Relaxed structures: Fr2MoAgBr6

In Fr2MoAgBr6, every Br atom was replaced by Cl or I. Each began in the structure of Fr2MoAgBr6, and the atoms and the lattice relaxed within its symmetry.

Fr2MoAgBr6 (Fm-3m), spin-polarized, relaxed in optB88-vdW (VASP):
{"group": "Fm-3m", "cell": {"a": 10.942}, "sites": [["Ag", "4a", 0, 0, 0], ["Br", "24e", 0, 0, 0.2601], ["Fr", "8c", 0.25, 0.25, 0.25], ["Mo", "4b", 0, 0, 0.5]]}

Fr2MoAgBr6 (Fm-3m), spin-polarized, relaxed in optPBE-vdW (VASP):
{"group": "Fm-3m", "cell": {"a": 11.07}, "sites": [["Ag", "4a", 0, 0, 0], ["Br", "24e", 0, 0, 0.2613], ["Fr", "8c", 0.25, 0.25, 0.25], ["Mo", "4b", 0, 0, 0.5]]}

Fr2MoAgBr6 (Fm-3m), spin-polarized, relaxed in r2SCANh (our DFT code):
{"group": "Fm-3m", "cell": {"a": 10.983}, "sites": [["Ag", "4a", 0, 0, 0], ["Br", "24e", 0, 0, 0.2613], ["Fr", "8c", 0.25, 0.25, 0.25], ["Mo", "4b", 0, 0, 0.5]]}

Fr2MoAgCl6 (Fm-3m), spin-polarized, relaxed in PBEsol (our DFT code):
{"group": "Fm-3m", "cell": {"a": 10.278}, "sites": [["Ag", "4a", 0, 0, 0], ["Cl", "24e", 0, 0, 0.2623], ["Fr", "8c", 0.25, 0.25, 0.25], ["Mo", "4b", 0, 0, 0.5]]}

Fr2MoAgCl6 (Fm-3m), spin-polarized, relaxed in r2SCAN (our DFT code):
{"group": "Fm-3m", "cell": {"a": 10.464}, "sites": [["Ag", "4a", 0, 0, 0], ["Cl", "24e", 0, 0, 0.2635], ["Fr", "8c", 0.25, 0.25, 0.25], ["Mo", "4b", 0, 0, 0.5]]}

Fr2MoAgCl6 (Fm-3m), spin-polarized, relaxed in optB88-vdW (VASP):
{"group": "Fm-3m", "cell": {"a": 10.41}, "sites": [["Ag", "4a", 0, 0, 0], ["Cl", "24e", 0, 0, 0.2626], ["Fr", "8c", 0.25, 0.25, 0.25], ["Mo", "4b", 0, 0, 0.5]]}

Fr2MoAgCl6 (Fm-3m), spin-polarized, relaxed in optPBE-vdW (VASP):
{"group": "Fm-3m", "cell": {"a": 10.535}, "sites": [["Ag", "4a", 0, 0, 0], ["Cl", "24e", 0, 0, 0.2639], ["Fr", "8c", 0.25, 0.25, 0.25], ["Mo", "4b", 0, 0, 0.5]]}

Fr2MoAgCl6 (Fm-3m), spin-polarized, relaxed in r2SCANh (our DFT code):
{"group": "Fm-3m", "cell": {"a": 10.465}, "sites": [["Ag", "4a", 0, 0, 0], ["Cl", "24e", 0, 0, 0.2639], ["Fr", "8c", 0.25, 0.25, 0.25], ["Mo", "4b", 0, 0, 0.5]]}

Fr2MoAgI6 (Fm-3m), spin-polarized, relaxed in PBEsol (our DFT code):
{"group": "Fm-3m", "cell": {"a": 11.502}, "sites": [["Ag", "4a", 0, 0, 0], ["Fr", "8c", 0.25, 0.25, 0.25], ["I", "24e", 0, 0, 0.2574], ["Mo", "4b", 0, 0, 0.5]]}

Fr2MoAgI6 (Fm-3m), spin-polarized, relaxed in r2SCAN (our DFT code):
{"group": "Fm-3m", "cell": {"a": 11.767}, "sites": [["Ag", "4a", 0, 0, 0], ["Fr", "8c", 0.25, 0.25, 0.25], ["I", "24e", 0, 0, 0.2586], ["Mo", "4b", 0, 0, 0.5]]}

Fr2MoAgI6 (Fm-3m), spin-polarized, relaxed in optB88-vdW (VASP):
{"group": "Fm-3m", "cell": {"a": 11.695}, "sites": [["Ag", "4a", 0, 0, 0], ["Fr", "8c", 0.25, 0.25, 0.25], ["I", "24e", 0, 0, 0.2578], ["Mo", "4b", 0, 0, 0.5]]}

Fr2MoAgI6 (Fm-3m), spin-polarized, relaxed in optPBE-vdW (VASP):
{"group": "Fm-3m", "cell": {"a": 11.83}, "sites": [["Ag", "4a", 0, 0, 0], ["Fr", "8c", 0.25, 0.25, 0.25], ["I", "24e", 0, 0, 0.2589], ["Mo", "4b", 0, 0, 0.5]]}

Fr2MoAgI6 (Fm-3m), spin-polarized, relaxed in r2SCANh (our DFT code):
{"group": "Fm-3m", "cell": {"a": 11.762}, "sites": [["Ag", "4a", 0, 0, 0], ["Fr", "8c", 0.25, 0.25, 0.25], ["I", "24e", 0, 0, 0.259], ["Mo", "4b", 0, 0, 0.5]]}

Fr2MoAgCl6 (Fm-3m), held on the lattice of Fr2MoAgBr6, spin-polarized, relaxed in HSE06 (our DFT code):
{"group": "Fm-3m", "cell": {"a": 11.053}, "sites": [["Ag", "4a", 0, 0, 0], ["Cl", "24e", 0, 0, 0.2739], ["Fr", "8c", 0.25, 0.25, 0.25], ["Mo", "4b", 0, 0, 0.5]]}

Fr2MoAgCl6 (Fm-3m), held on the lattice of Fr2MoAgBr6, spin-polarized, relaxed in PBEsol (our DFT code):
{"group": "Fm-3m", "cell": {"a": 10.779}, "sites": [["Ag", "4a", 0, 0, 0], ["Cl", "24e", 0, 0, 0.2697], ["Fr", "8c", 0.25, 0.25, 0.25], ["Mo", "4b", 0, 0, 0.5]]}

Fr2MoAgCl6 (Fm-3m), held on the lattice of Fr2MoAgBr6, spin-polarized, relaxed in r2SCAN (our DFT code):
{"group": "Fm-3m", "cell": {"a": 10.986}, "sites": [["Ag", "4a", 0, 0, 0], ["Cl", "24e", 0, 0, 0.271], ["Fr", "8c", 0.25, 0.25, 0.25], ["Mo", "4b", 0, 0, 0.5]]}

Fr2MoAgCl6 (Fm-3m), held on the lattice of Fr2MoAgBr6, spin-polarized, relaxed in optB88-vdW (VASP):
{"group": "Fm-3m", "cell": {"a": 10.942}, "sites": [["Ag", "4a", 0, 0, 0], ["Cl", "24e", 0, 0, 0.2699], ["Fr", "8c", 0.25, 0.25, 0.25], ["Mo", "4b", 0, 0, 0.5]]}

Fr2MoAgCl6 (Fm-3m), held on the lattice of Fr2MoAgBr6, spin-polarized, relaxed in optPBE-vdW (VASP):
{"group": "Fm-3m", "cell": {"a": 11.071}, "sites": [["Ag", "4a", 0, 0, 0], ["Cl", "24e", 0, 0, 0.2715], ["Fr", "8c", 0.25, 0.25, 0.25], ["Mo", "4b", 0, 0, 0.5]]}

Fr2MoAgCl6 (Fm-3m), held on the lattice of Fr2MoAgBr6, spin-polarized, relaxed in r2SCANh (our DFT code):
{"group": "Fm-3m", "cell": {"a": 10.982}, "sites": [["Ag", "4a", 0, 0, 0], ["Cl", "24e", 0, 0, 0.2714], ["Fr", "8c", 0.25, 0.25, 0.25], ["Mo", "4b", 0, 0, 0.5]]}
